Relaxed structures: R-3m RbErS2(10-14) on F-43m InP(110)

2 cells of RbErS2(10-14) on 3 of InP(110), with [1-210] along [1-10]; the film is strained by +4.1% and −0.8% in the plane and −0.2% along its normal. The learned potential PET-MAD placed the film on the substrate, for up to three pairs of terminations. DFT then relaxed up to 6 Å on each side of the interface, with the rest of the substrate held and the rest of the film rigid, and the same atoms of each slab alone.

The interface (14 Er, 33 In, 33 P, 14 Rb and 28 S atoms), relaxed in r2SCAN+rVV10:
122
Lattice="4.162 0 0 0 17.658 0 0 0 56" pbc="T T F"
P 2.079 4.235 7.015
P 2.079 10.121 7.015
P 2.079 16.007 7.015
In 4.16 5.468 7.676
In 4.16 11.354 7.676
In 4.16 17.24 7.676
In 2.084 2.93 9.235
In 2.084 8.816 9.235
In 2.084 14.702 9.235
P 0.002 1.466 9.335
P 0.002 7.352 9.335
P 0.002 13.238 9.335
P 2.082 4.383 11.369
In 0.002 5.865 11.429
P 2.082 10.269 11.369
In 0.002 11.752 11.429
P 2.082 16.155 11.369
In 0.002 17.637 11.429
P 0 1.472 13.475
In 2.081 2.943 13.475
P 0 7.357 13.475
In 2.081 8.829 13.475
P 0 13.243 13.475
In 2.081 14.715 13.475
In 0 0 15.556
P 2.081 4.415 15.556
In 0 5.886 15.556
P 2.081 10.3 15.556
In 0 11.772 15.556
P 2.081 16.186 15.556
P 0 1.472 17.637
In 2.081 2.943 17.637
P 0 7.357 17.637
In 2.081 8.829 17.637
P 0 13.243 17.637
In 2.081 14.715 17.637
In 0 0 19.718
P 2.081 4.415 19.718
In 0 5.886 19.718
P 2.081 10.3 19.718
In 0 11.772 19.718
P 2.081 16.186 19.718
P 0 1.472 21.799
In 2.081 2.943 21.799
P 0 7.357 21.799
In 2.081 8.829 21.799
P 0 13.243 21.799
In 2.081 14.715 21.799
P 2.082 4.398 23.829
In 0.001 5.812 23.77
P 2.079 10.413 23.827
In 4.16 17.606 23.89
In 4.161 11.893 24.001
P 2.079 16.094 23.982
P 4.158 7.39 25.727
In 2.078 8.799 25.754
P 4.155 1.535 25.901
In 2.073 2.967 25.922
In 2.085 14.744 26.225
P 0.004 13.176 26.304
In 4.128 5.693 27.532
In 0.011 0.132 28.001
P 2.046 4.408 28.003
P 2.092 9.755 28.049
In 0.011 11.148 28.044
P 2.091 16.335 28.246
S 0.02 1.518 30.227
Rb 2.098 13.521 30.395
S 0.018 10.964 30.704
Er 2.104 9.059 30.869
Er 2.099 17.463 30.904
Rb 2.207 4.389 31.044
S 0.026 7.24 31.006
S 0.018 15.769 31.278
S 2.102 0.209 33.562
S 2.103 9.046 33.56
Rb 0.026 2.74 33.806
Er 0.024 7.246 33.797
Rb 0.021 11.714 33.812
Er 0.02 15.998 33.878
S 2.101 5.409 34.072
S 2.101 14.22 34.112
S 0.021 7.338 36.544
S 0.021 16.167 36.544
Rb 2.102 1.045 36.791
Er 2.101 5.462 36.788
Rb 2.102 9.874 36.791
Er 2.101 14.291 36.788
S 0.019 3.584 37.038
S 0.019 12.413 37.038
S 2.102 5.555 39.498
S 2.102 14.384 39.498
Er 0.02 3.679 39.742
Rb 0.021 8.091 39.745
Er 0.02 12.508 39.742
Rb 0.021 16.92 39.745
S 2.1 1.801 39.992
S 2.1 10.63 39.992
S 0.021 3.772 42.452
S 0.021 12.601 42.452
Er 2.101 1.896 42.696
Rb 2.102 6.309 42.7
Er 2.101 10.725 42.696
Rb 2.102 15.138 42.7
S 0.019 0.018 42.946
S 0.019 8.847 42.946
S 2.102 1.944 45.476
S 2.102 10.773 45.476
Er 0.019 0.131 45.703
Rb 0.022 4.473 45.708
Er 0.019 8.96 45.703
Rb 0.022 13.302 45.708
S 2.099 7.077 45.825
S 2.099 15.906 45.825
S 0.021 0.043 48.451
Er 2.098 6.98 48.45
S 0.021 8.872 48.451
Er 2.098 15.809 48.45
Rb 2.105 2.634 48.922
S 0.019 5.294 48.879
Rb 2.105 11.463 48.922
S 0.019 14.123 48.879

The strained slab of R-3m RbErS2(10-14) alone (14 Er, 14 Rb and 28 S atoms), relaxed in r2SCAN+rVV10:
56
Lattice="4.162 0 0 0 17.658 0 0 0 32" pbc="T T F"
S 0.024 1.952 6.94
Rb 2.105 4.651 6.868
S 0.023 10.78 6.939
Rb 2.104 13.479 6.867
Er 2.105 0.287 7.377
S 0.024 7.254 7.366
Er 2.104 9.115 7.376
S 0.024 16.083 7.366
S 2.105 0.199 9.956
S 2.105 9.028 9.956
Rb 0.022 2.829 10.085
Er 0.024 7.174 10.084
Rb 0.027 11.661 10.082
Er 0.024 16.003 10.084
S 2.105 5.387 10.309
S 2.105 14.216 10.309
S 0.025 7.306 12.803
S 0.025 16.135 12.803
Er 2.105 5.43 13.048
Er 2.105 14.259 13.048
Rb 2.105 1.013 13.051
Rb 2.105 9.842 13.051
S 0.022 3.552 13.297
S 0.022 12.381 13.297
S 2.106 5.523 15.757
S 2.106 14.352 15.757
Er 0.024 3.647 16.002
Rb 0.024 8.059 16.005
Er 0.024 12.476 16.002
Rb 0.024 16.888 16.005
S 2.103 1.769 16.251
S 2.103 10.598 16.251
S 0.025 3.74 18.711
S 0.025 12.569 18.711
Er 2.105 1.864 18.956
Rb 2.105 6.277 18.959
Er 2.105 10.693 18.956
Rb 2.105 15.106 18.959
S 0.022 8.815 19.205
S 0.022 17.644 19.205
S 2.105 1.912 21.736
S 2.105 10.741 21.736
Er 0.023 0.099 21.963
Rb 0.025 4.441 21.968
Er 0.023 8.928 21.963
Rb 0.025 13.27 21.968
S 2.102 7.045 22.084
S 2.102 15.874 22.084
S 0.024 0.011 24.711
Er 2.102 6.948 24.71
S 0.024 8.84 24.711
Er 2.102 15.777 24.71
S 0.023 5.262 25.139
S 0.023 14.091 25.139
Rb 2.108 2.602 25.181
Rb 2.108 11.431 25.181
